Relaxed structures from a DFT study of the reaction Cl* + H* → HCl(g) (recombinative desorption) at neighbouring atoms of two dimers in one row (Si-Cl and Si-H) on otherwise clean Si(001)-2×1, with one Sb atom just under the site

They can include metastable forms and reference structures, such as a clean host or a free molecule. Learned potentials proposed many of the starting structures, and made any amorphous part.

A slab (ClH33SbSi111, net moment 1 μB), relaxed in r2SCAN+rVV10 with the first 64 atoms held:
146
Lattice="15.3748 0 0 0 15.3748 0 0 0 22.5" pbc="T T F"
H 1.922 0.789 6
H 5.766 0.789 6
H 9.609 0.789 6
H 13.453 0.789 6
H 1.922 3.055 6
H 5.766 3.055 6
H 9.609 3.055 6
H 13.453 3.055 6
H 1.922 4.633 6
H 5.766 4.633 6
H 9.609 4.633 6
H 13.453 4.633 6
H 1.922 6.899 6
H 5.766 6.899 6
H 9.609 6.899 6
H 13.453 6.899 6
H 1.922 8.476 6
H 5.766 8.476 6
H 9.609 8.476 6
H 13.453 8.476 6
H 1.922 10.742 6
H 5.766 10.742 6
H 9.609 10.742 6
H 13.453 10.742 6
H 1.922 12.32 6
H 5.766 12.32 6
H 9.609 12.32 6
H 13.453 12.32 6
H 1.922 14.586 6
H 5.766 14.586 6
H 9.609 14.586 6
H 13.453 14.586 6
Si 1.922 1.922 6.968
Si 5.766 1.922 6.968
Si 9.609 1.922 6.968
Si 13.453 1.922 6.968
Si 1.922 5.766 6.968
Si 5.766 5.766 6.968
Si 9.609 5.766 6.968
Si 13.453 5.766 6.968
Si 1.922 9.609 6.968
Si 5.766 9.609 6.968
Si 9.609 9.609 6.968
Si 13.453 9.609 6.968
Si 1.922 13.453 6.968
Si 5.766 13.453 6.968
Si 9.609 13.453 6.968
Si 13.453 13.453 6.968
Si 0 1.922 8.327
Si 3.844 1.922 8.327
Si 7.687 1.922 8.327
Si 11.531 1.922 8.327
Si 0 5.766 8.327
Si 3.844 5.766 8.327
Si 7.687 5.766 8.327
Si 11.531 5.766 8.327
Si 0 9.609 8.327
Si 3.844 9.609 8.327
Si 7.687 9.609 8.327
Si 11.531 9.609 8.327
Si 0 13.453 8.327
Si 3.844 13.453 8.327
Si 7.687 13.453 8.327
Si 11.531 13.453 8.327
Si 3.869 0.001 9.69
Si 7.632 -0.001 9.687
Si 11.548 0.001 9.684
Si 15.321 0.001 9.675
Si 3.885 3.837 9.672
Si 7.672 3.844 9.685
Si 11.582 3.844 9.691
Si 15.339 3.844 9.686
Si 3.851 7.691 9.68
Si 7.643 7.687 9.688
Si 11.561 7.69 9.681
Si 15.312 7.687 9.677
Si 3.912 11.53 9.684
Si 7.674 11.531 9.688
Si 11.588 11.53 9.685
Si 15.36 11.53 9.687
Si 1.897 -0.001 10.941
Si 1.935 3.841 10.936
Si 1.887 7.693 10.942
Si 1.958 11.531 10.94
Si 9.627 3.847 10.966
Si 9.604 7.722 10.95
Si 9.637 11.525 10.954
Si 9.586 15.368 10.952
Si 13.437 0.003 11.124
Si 5.776 3.805 11.113
Si 5.736 7.715 11.121
Si 13.438 7.684 11.141
Si 5.797 11.527 11.146
Si 13.479 11.523 11.138
Si 13.466 3.856 11.158
Si 5.747 15.366 11.152
Si 9.744 5.797 12.241
Si 1.921 1.922 12.265
Si 9.619 1.916 12.287
Si 1.882 5.763 12.256
Si 1.93 9.612 12.275
Si 9.654 9.624 12.296
Si 9.588 13.446 12.271
Si 1.932 13.453 12.268
Si 5.59 5.75 12.44
Si 13.463 1.913 12.539
Si 13.452 9.605 12.546
Si 13.48 13.459 12.522
Si 5.765 1.916 12.57
Si 13.423 5.776 12.575
Si 5.78 9.606 12.569
Si 5.784 13.446 12.565
Si 7.799 1.733 13.83
Si 0.108 1.811 13.803
Si 3.728 2.031 13.808
Si 11.45 2.005 13.812
Si 3.666 5.649 13.804
Si 0.084 5.875 13.803
Si 0.104 9.498 13.799
Si 11.448 9.507 13.811
Si 7.839 9.634 13.781
Si 3.747 9.72 13.812
Si 3.748 13.343 13.804
Si 11.456 13.406 13.759
Si 7.822 13.496 13.805
Si 0.117 13.559 13.798
Sb 7.75 5.813 13.893
Si 11.416 5.833 13.868
Si 0.978 3.846 14.537
Si 2.838 7.702 14.54
Si 0.99 11.524 14.536
Si 2.854 15.369 14.537
Si 10.511 0.002 14.552
Si 8.865 3.625 14.621
Si 10.804 11.487 14.92
Si 8.41 11.559 14.99
Si 8.71 7.904 15.142
Si 11.06 3.874 15.225
Si 3.201 3.837 15.28
Si 0.618 7.687 15.262
Si 11.089 7.703 15.318
Si 3.214 11.534 15.265
Si 8.293 15.306 15.272
Si 0.631 15.371 15.261
H 7.891 11.534 16.387
Cl 7.733 7.895 16.98

A slab (ClH33SbSi111, net moment 1 μB), relaxed in r2SCAN+rVV10 with the first 64 atoms held:
146
Lattice="15.3748 0 0 0 15.3748 0 0 0 22.5" pbc="T T F"
H 1.922 0.789 6
H 5.766 0.789 6
H 9.609 0.789 6
H 13.453 0.789 6
H 1.922 3.055 6
H 5.766 3.055 6
H 9.609 3.055 6
H 13.453 3.055 6
H 1.922 4.633 6
H 5.766 4.633 6
H 9.609 4.633 6
H 13.453 4.633 6
H 1.922 6.899 6
H 5.766 6.899 6
H 9.609 6.899 6
H 13.453 6.899 6
H 1.922 8.476 6
H 5.766 8.476 6
H 9.609 8.476 6
H 13.453 8.476 6
H 1.922 10.742 6
H 5.766 10.742 6
H 9.609 10.742 6
H 13.453 10.742 6
H 1.922 12.32 6
H 5.766 12.32 6
H 9.609 12.32 6
H 13.453 12.32 6
H 1.922 14.586 6
H 5.766 14.586 6
H 9.609 14.586 6
H 13.453 14.586 6
Si 1.922 1.922 6.968
Si 5.766 1.922 6.968
Si 9.609 1.922 6.968
Si 13.453 1.922 6.968
Si 1.922 5.766 6.968
Si 5.766 5.766 6.968
Si 9.609 5.766 6.968
Si 13.453 5.766 6.968
Si 1.922 9.609 6.968
Si 5.766 9.609 6.968
Si 9.609 9.609 6.968
Si 13.453 9.609 6.968
Si 1.922 13.453 6.968
Si 5.766 13.453 6.968
Si 9.609 13.453 6.968
Si 13.453 13.453 6.968
Si 0 1.922 8.327
Si 3.844 1.922 8.327
Si 7.687 1.922 8.327
Si 11.531 1.922 8.327
Si 0 5.766 8.327
Si 3.844 5.766 8.327
Si 7.687 5.766 8.327
Si 11.531 5.766 8.327
Si 0 9.609 8.327
Si 3.844 9.609 8.327
Si 7.687 9.609 8.327
Si 11.531 9.609 8.327
Si 0 13.453 8.327
Si 3.844 13.453 8.327
Si 7.687 13.453 8.327
Si 11.531 13.453 8.327
Si 3.908 0.003 9.68
Si 7.677 0.003 9.688
Si 11.589 -0.001 9.688
Si 15.36 0 9.683
Si 3.849 3.84 9.68
Si 7.63 3.847 9.685
Si 11.551 3.842 9.683
Si 15.307 3.843 9.679
Si 3.888 7.69 9.672
Si 7.669 7.683 9.685
Si 11.584 7.689 9.689
Si 15.345 7.688 9.683
Si 3.869 11.529 9.69
Si 7.644 11.529 9.691
Si 11.559 11.532 9.682
Si 15.317 11.531 9.681
Si 1.955 -0.001 10.938
Si 1.884 3.84 10.941
Si 9.587 3.842 10.948
Si 1.938 7.693 10.936
Si 1.896 11.528 10.942
Si 9.627 7.71 10.959
Si 9.605 11.516 10.95
Si 9.637 15.373 10.962
Si 5.794 0.01 11.135
Si 5.729 3.819 11.129
Si 13.426 3.846 11.143
Si 5.773 7.714 11.117
Si 13.474 7.69 11.147
Si 5.753 11.523 11.146
Si 13.436 11.531 11.138
Si 13.484 15.368 11.138
Si 9.693 5.77 12.247
Si 1.928 1.919 12.268
Si 9.623 1.929 12.285
Si 1.883 5.769 12.254
Si 1.925 9.607 12.273
Si 9.648 9.617 12.297
Si 9.652 13.437 12.268
Si 1.929 13.453 12.266
Si 13.468 1.917 12.538
Si 5.607 5.773 12.468
Si 13.445 9.614 12.547
Si 5.759 13.462 12.532
Si 13.456 13.451 12.549
Si 5.776 1.919 12.57
Si 13.438 5.764 12.555
Si 5.775 9.602 12.567
Si 3.74 1.81 13.812
Si 11.458 1.818 13.805
Si 0.112 2.022 13.802
Si 7.813 2.024 13.827
Si 0.088 5.662 13.803
Si 3.666 5.884 13.808
Si 11.436 5.895 13.846
Si 3.74 9.492 13.809
Si 11.438 9.517 13.811
Si 7.832 9.635 13.781
Si 0.099 9.718 13.796
Si 0.111 13.344 13.797
Si 7.797 13.418 13.753
Si 11.432 13.498 13.799
Si 3.743 13.562 13.801
Sb 7.761 5.737 13.927
Si 8.74 0.016 14.523
Si 2.832 3.832 14.536
Si 10.583 3.835 14.542
Si 0.979 7.693 14.538
Si 2.863 11.528 14.533
Si 1 15.369 14.536
Si 10.855 11.515 14.905
Si 8.469 11.544 14.999
Si 8.638 7.87 15.123
Si 10.948 15.356 15.219
Si 0.614 3.842 15.257
Si 3.201 7.693 15.285
Si 11.04 7.723 15.333
Si 0.64 11.53 15.251
Si 3.223 15.37 15.269
Si 8.395 3.691 15.438
H 7.912 11.565 16.38
Cl 7.698 7.899 16.979

A slab (ClH33SbSi111, net moment 1 μB), relaxed in r2SCAN+rVV10 with the first 64 atoms held:
146
Lattice="15.3748 0 0 0 15.3748 0 0 0 25" pbc="T T F"
H 1.922 0.789 6
H 5.766 0.789 6
H 9.609 0.789 6
H 13.453 0.789 6
H 1.922 3.055 6
H 5.766 3.055 6
H 9.609 3.055 6
H 13.453 3.055 6
H 1.922 4.633 6
H 5.766 4.633 6
H 9.609 4.633 6
H 13.453 4.633 6
H 1.922 6.899 6
H 5.766 6.899 6
H 9.609 6.899 6
H 13.453 6.899 6
H 1.922 8.476 6
H 5.766 8.476 6
H 9.609 8.476 6
H 13.453 8.476 6
H 1.922 10.742 6
H 5.766 10.742 6
H 9.609 10.742 6
H 13.453 10.742 6
H 1.922 12.32 6
H 5.766 12.32 6
H 9.609 12.32 6
H 13.453 12.32 6
H 1.922 14.586 6
H 5.766 14.586 6
H 9.609 14.586 6
H 13.453 14.586 6
Si 1.922 1.922 6.968
Si 5.766 1.922 6.968
Si 9.609 1.922 6.968
Si 13.453 1.922 6.968
Si 1.922 5.766 6.968
Si 5.766 5.766 6.968
Si 9.609 5.766 6.968
Si 13.453 5.766 6.968
Si 1.922 9.609 6.968
Si 5.766 9.609 6.968
Si 9.609 9.609 6.968
Si 13.453 9.609 6.968
Si 1.922 13.453 6.968
Si 5.766 13.453 6.968
Si 9.609 13.453 6.968
Si 13.453 13.453 6.968
Si 0 1.922 8.327
Si 3.844 1.922 8.327
Si 7.687 1.922 8.327
Si 11.531 1.922 8.327
Si 0 5.766 8.327
Si 3.844 5.766 8.327
Si 7.687 5.766 8.327
Si 11.531 5.766 8.327
Si 0 9.609 8.327
Si 3.844 9.609 8.327
Si 7.687 9.609 8.327
Si 11.531 9.609 8.327
Si 0 13.453 8.327
Si 3.844 13.453 8.327
Si 7.687 13.453 8.327
Si 11.531 13.453 8.327
Si 3.908 0.003 9.679
Si 7.677 0.003 9.688
Si 11.589 -0.001 9.688
Si 15.36 0 9.683
Si 3.85 3.839 9.68
Si 7.63 3.847 9.686
Si 11.551 3.842 9.683
Si 15.307 3.843 9.679
Si 3.888 7.69 9.672
Si 7.668 7.683 9.685
Si 11.584 7.689 9.689
Si 15.345 7.688 9.682
Si 3.869 11.529 9.69
Si 7.644 11.529 9.691
Si 11.56 11.532 9.682
Si 15.317 11.532 9.681
Si 1.956 -0.002 10.938
Si 1.884 3.84 10.941
Si 9.587 3.842 10.948
Si 1.938 7.693 10.936
Si 1.897 11.529 10.943
Si 9.627 7.71 10.959
Si 9.605 11.516 10.95
Si 9.637 15.373 10.962
Si 5.794 0.009 11.135
Si 5.729 3.818 11.13
Si 13.426 3.847 11.142
Si 5.773 7.714 11.117
Si 13.474 7.69 11.146
Si 5.753 11.523 11.146
Si 13.436 11.531 11.138
Si 13.485 15.368 11.138
Si 9.693 5.77 12.247
Si 1.928 1.918 12.268
Si 9.624 1.928 12.285
Si 1.884 5.769 12.254
Si 1.925 9.607 12.274
Si 9.648 9.617 12.296
Si 9.653 13.436 12.268
Si 1.929 13.453 12.267
Si 13.469 1.918 12.537
Si 5.607 5.772 12.468
Si 13.446 9.614 12.547
Si 5.759 13.462 12.533
Si 13.457 13.451 12.549
Si 5.775 1.919 12.571
Si 13.438 5.765 12.554
Si 5.774 9.602 12.568
Si 3.739 1.809 13.813
Si 11.459 1.819 13.804
Si 0.112 2.022 13.802
Si 7.814 2.024 13.827
Si 0.088 5.663 13.802
Si 3.666 5.884 13.808
Si 11.436 5.895 13.845
Si 3.74 9.492 13.809
Si 11.439 9.516 13.811
Si 7.832 9.634 13.78
Si 0.1 9.719 13.797
Si 0.112 13.344 13.798
Si 7.799 13.418 13.752
Si 11.433 13.5 13.8
Si 3.742 13.561 13.802
Sb 7.761 5.736 13.927
Si 8.74 0.017 14.524
Si 2.832 3.832 14.536
Si 10.583 3.836 14.541
Si 0.979 7.693 14.539
Si 2.86 11.528 14.533
Si 0.998 15.369 14.539
Si 10.854 11.515 14.902
Si 8.468 11.544 14.999
Si 8.638 7.87 15.123
Si 10.948 15.357 15.22
Si 0.614 3.843 15.257
Si 3.201 7.693 15.287
Si 11.04 7.722 15.334
Si 0.638 11.53 15.254
Si 3.222 15.369 15.272
Si 8.395 3.691 15.438
H 7.911 11.565 16.379
Cl 7.698 7.899 16.979

A slab (ClH35SbSi111, net moment 1 μB), relaxed in r2SCAN+rVV10 with the first 64 atoms held:
148
Lattice="15.3748 0 0 0 15.3748 0 0 0 25" pbc="T T F"
H 1.922 0.789 6
H 5.766 0.789 6
H 9.609 0.789 6
H 13.453 0.789 6
H 1.922 3.055 6
H 5.766 3.055 6
H 9.609 3.055 6
H 13.453 3.055 6
H 1.922 4.633 6
H 5.766 4.633 6
H 9.609 4.633 6
H 13.453 4.633 6
H 1.922 6.899 6
H 5.766 6.899 6
H 9.609 6.899 6
H 13.453 6.899 6
H 1.922 8.476 6
H 5.766 8.476 6
H 9.609 8.476 6
H 13.453 8.476 6
H 1.922 10.742 6
H 5.766 10.742 6
H 9.609 10.742 6
H 13.453 10.742 6
H 1.922 12.32 6
H 5.766 12.32 6
H 9.609 12.32 6
H 13.453 12.32 6
H 1.922 14.586 6
H 5.766 14.586 6
H 9.609 14.586 6
H 13.453 14.586 6
Si 1.922 1.922 6.968
Si 5.766 1.922 6.968
Si 9.609 1.922 6.968
Si 13.453 1.922 6.968
Si 1.922 5.766 6.968
Si 5.766 5.766 6.968
Si 9.609 5.766 6.968
Si 13.453 5.766 6.968
Si 1.922 9.609 6.968
Si 5.766 9.609 6.968
Si 9.609 9.609 6.968
Si 13.453 9.609 6.968
Si 1.922 13.453 6.968
Si 5.766 13.453 6.968
Si 9.609 13.453 6.968
Si 13.453 13.453 6.968
Si 0 1.922 8.327
Si 3.844 1.922 8.327
Si 7.687 1.922 8.327
Si 11.531 1.922 8.327
Si 0 5.766 8.327
Si 3.844 5.766 8.327
Si 7.687 5.766 8.327
Si 11.531 5.766 8.327
Si 0 9.609 8.327
Si 3.844 9.609 8.327
Si 7.687 9.609 8.327
Si 11.531 9.609 8.327
Si 0 13.453 8.327
Si 3.844 13.453 8.327
Si 7.687 13.453 8.327
Si 11.531 13.453 8.327
Si 3.91 0.003 9.683
Si 7.679 0.001 9.693
Si 11.58 0 9.696
Si 15.354 0 9.688
Si 3.856 3.839 9.682
Si 7.641 3.849 9.693
Si 11.554 3.841 9.683
Si 15.312 3.841 9.678
Si 3.884 7.691 9.67
Si 7.661 7.687 9.68
Si 11.576 7.689 9.689
Si 15.342 7.688 9.682
Si 3.866 11.53 9.686
Si 7.638 11.527 9.685
Si 11.559 11.53 9.677
Si 15.321 11.533 9.674
Si 1.955 0.001 10.939
Si 1.889 3.836 10.941
Si 1.935 7.689 10.935
Si 1.896 11.534 10.939
Si 9.6 11.52 10.938
Si 9.631 0.008 10.982
Si 9.601 3.829 10.959
Si 9.613 7.702 10.956
Si 5.797 0.015 11.14
Si 13.476 0 11.147
Si 5.736 3.815 11.133
Si 13.433 3.833 11.138
Si 5.77 7.713 11.113
Si 13.466 7.683 11.145
Si 5.749 11.533 11.14
Si 13.441 11.542 11.126
Si 9.703 5.769 12.238
Si 1.933 1.918 12.274
Si 9.643 1.928 12.321
Si 1.89 5.766 12.255
Si 1.921 9.609 12.263
Si 9.627 9.614 12.277
Si 9.643 13.433 12.263
Si 1.926 13.454 12.267
Si 5.616 5.776 12.465
Si 13.453 5.752 12.544
Si 13.47 9.623 12.523
Si 5.761 13.463 12.537
Si 5.8 1.918 12.584
Si 13.452 1.919 12.557
Si 5.754 9.611 12.55
Si 13.449 13.451 12.551
Si 3.752 1.811 13.809
Si 11.442 1.868 13.827
Si 0.109 2.027 13.798
Si 0.094 5.653 13.803
Si 11.439 5.733 13.806
Si 3.674 5.881 13.804
Si 3.727 9.5 13.802
Si 11.449 9.628 13.763
Si 0.106 9.724 13.796
Si 7.807 9.658 13.766
Si 0.107 13.349 13.795
Si 7.801 13.421 13.757
Si 11.416 13.496 13.796
Si 3.742 13.567 13.803
Si 7.833 2.042 13.858
Sb 7.765 5.647 13.921
Si 0.995 0.001 14.536
Si 8.748 0.022 14.524
Si 2.843 3.83 14.539
Si 0.976 7.688 14.53
Si 2.855 11.538 14.532
Si 10.741 3.801 14.946
Si 10.899 7.703 14.991
Si 8.451 11.547 15.012
Si 10.855 11.546 14.994
Si 8.503 7.838 15.066
Si 10.952 15.358 15.188
Si 3.219 0.001 15.268
Si 0.622 3.838 15.26
Si 3.197 7.695 15.273
Si 0.633 11.536 15.256
Si 8.384 3.671 15.544
H 11.415 7.712 16.39
H 7.885 11.542 16.391
H 11.377 11.518 16.391
Cl 7.8 7.876 17.012

A slab (ClH33SbSi111, net moment 1 μB), relaxed in r2SCAN+rVV10 with the first 64 atoms held:
146
Lattice="15.3748 0 0 0 15.3748 0 0 0 25" pbc="T T F"
H 1.922 0.789 6
H 5.766 0.789 6
H 9.609 0.789 6
H 13.453 0.789 6
H 1.922 3.055 6
H 5.766 3.055 6
H 9.609 3.055 6
H 13.453 3.055 6
H 1.922 4.633 6
H 5.766 4.633 6
H 9.609 4.633 6
H 13.453 4.633 6
H 1.922 6.899 6
H 5.766 6.899 6
H 9.609 6.899 6
H 13.453 6.899 6
H 1.922 8.476 6
H 5.766 8.476 6
H 9.609 8.476 6
H 13.453 8.476 6
H 1.922 10.742 6
H 5.766 10.742 6
H 9.609 10.742 6
H 13.453 10.742 6
H 1.922 12.32 6
H 5.766 12.32 6
H 9.609 12.32 6
H 13.453 12.32 6
H 1.922 14.586 6
H 5.766 14.586 6
H 9.609 14.586 6
H 13.453 14.586 6
Si 1.922 1.922 6.968
Si 5.766 1.922 6.968
Si 9.609 1.922 6.968
Si 13.453 1.922 6.968
Si 1.922 5.766 6.968
Si 5.766 5.766 6.968
Si 9.609 5.766 6.968
Si 13.453 5.766 6.968
Si 1.922 9.609 6.968
Si 5.766 9.609 6.968
Si 9.609 9.609 6.968
Si 13.453 9.609 6.968
Si 1.922 13.453 6.968
Si 5.766 13.453 6.968
Si 9.609 13.453 6.968
Si 13.453 13.453 6.968
Si 0 1.922 8.327
Si 3.844 1.922 8.327
Si 7.687 1.922 8.327
Si 11.531 1.922 8.327
Si 0 5.766 8.327
Si 3.844 5.766 8.327
Si 7.687 5.766 8.327
Si 11.531 5.766 8.327
Si 0 9.609 8.327
Si 3.844 9.609 8.327
Si 7.687 9.609 8.327
Si 11.531 9.609 8.327
Si 0 13.453 8.327
Si 3.844 13.453 8.327
Si 7.687 13.453 8.327
Si 11.531 13.453 8.327
Si 3.908 0.003 9.681
Si 7.676 0.001 9.69
Si 11.579 0 9.695
Si 15.355 0 9.687
Si 3.855 3.839 9.681
Si 7.639 3.849 9.691
Si 11.555 3.842 9.683
Si 15.313 3.842 9.677
Si 3.884 7.69 9.67
Si 7.665 7.686 9.684
Si 11.574 7.689 9.692
Si 15.343 7.687 9.682
Si 3.866 11.531 9.686
Si 7.641 11.527 9.688
Si 11.559 11.529 9.679
Si 15.323 11.533 9.675
Si 1.954 0.001 10.939
Si 1.889 3.836 10.94
Si 1.935 7.69 10.936
Si 1.898 11.533 10.941
Si 9.603 11.52 10.946
Si 9.627 0.006 10.976
Si 9.599 3.831 10.956
Si 9.616 7.7 10.967
Si 5.794 0.016 11.136
Si 13.478 0.001 11.143
Si 5.733 3.814 11.131
Si 13.435 3.834 11.136
Si 5.769 7.712 11.112
Si 13.467 7.682 11.144
Si 5.747 11.534 11.139
Si 13.443 11.543 11.125
Si 1.931 1.919 12.275
Si 9.637 1.928 12.308
Si 1.89 5.766 12.254
Si 9.7 5.765 12.251
Si 1.925 9.608 12.265
Si 9.622 9.614 12.292
Si 9.639 13.434 12.268
Si 1.927 13.455 12.267
Si 5.613 5.773 12.463
Si 13.459 5.752 12.544
Si 5.751 9.61 12.548
Si 13.482 9.623 12.521
Si 5.757 13.466 12.532
Si 13.457 13.453 12.547
Si 5.795 1.918 12.581
Si 13.455 1.92 12.553
Si 3.751 1.811 13.81
Si 11.438 1.869 13.808
Si 0.108 2.027 13.802
Si 0.098 5.652 13.804
Si 11.452 5.725 13.813
Si 3.672 5.879 13.804
Si 3.731 9.497 13.807
Si 11.47 9.629 13.768
Si 0.113 9.723 13.799
Si 7.794 9.66 13.77
Si 0.11 13.349 13.797
Si 7.792 13.425 13.755
Si 11.429 13.512 13.791
Si 3.742 13.567 13.803
Si 7.829 2.045 13.85
Sb 7.758 5.642 13.924
Si 0.996 0.001 14.538
Si 8.742 0.026 14.519
Si 2.839 3.828 14.541
Si 0.98 7.687 14.532
Si 2.858 11.536 14.533
Si 10.734 3.793 14.931
Si 10.879 7.701 14.942
Si 10.836 11.556 14.931
Si 8.442 11.551 15.007
Si 8.499 7.836 15.058
Si 10.949 15.37 15.177
Si 3.221 0 15.27
Si 0.619 3.838 15.267
Si 3.201 7.691 15.278
Si 0.637 11.537 15.257
Si 8.38 3.666 15.542
H 7.889 11.554 16.389
Cl 7.777 7.872 16.999
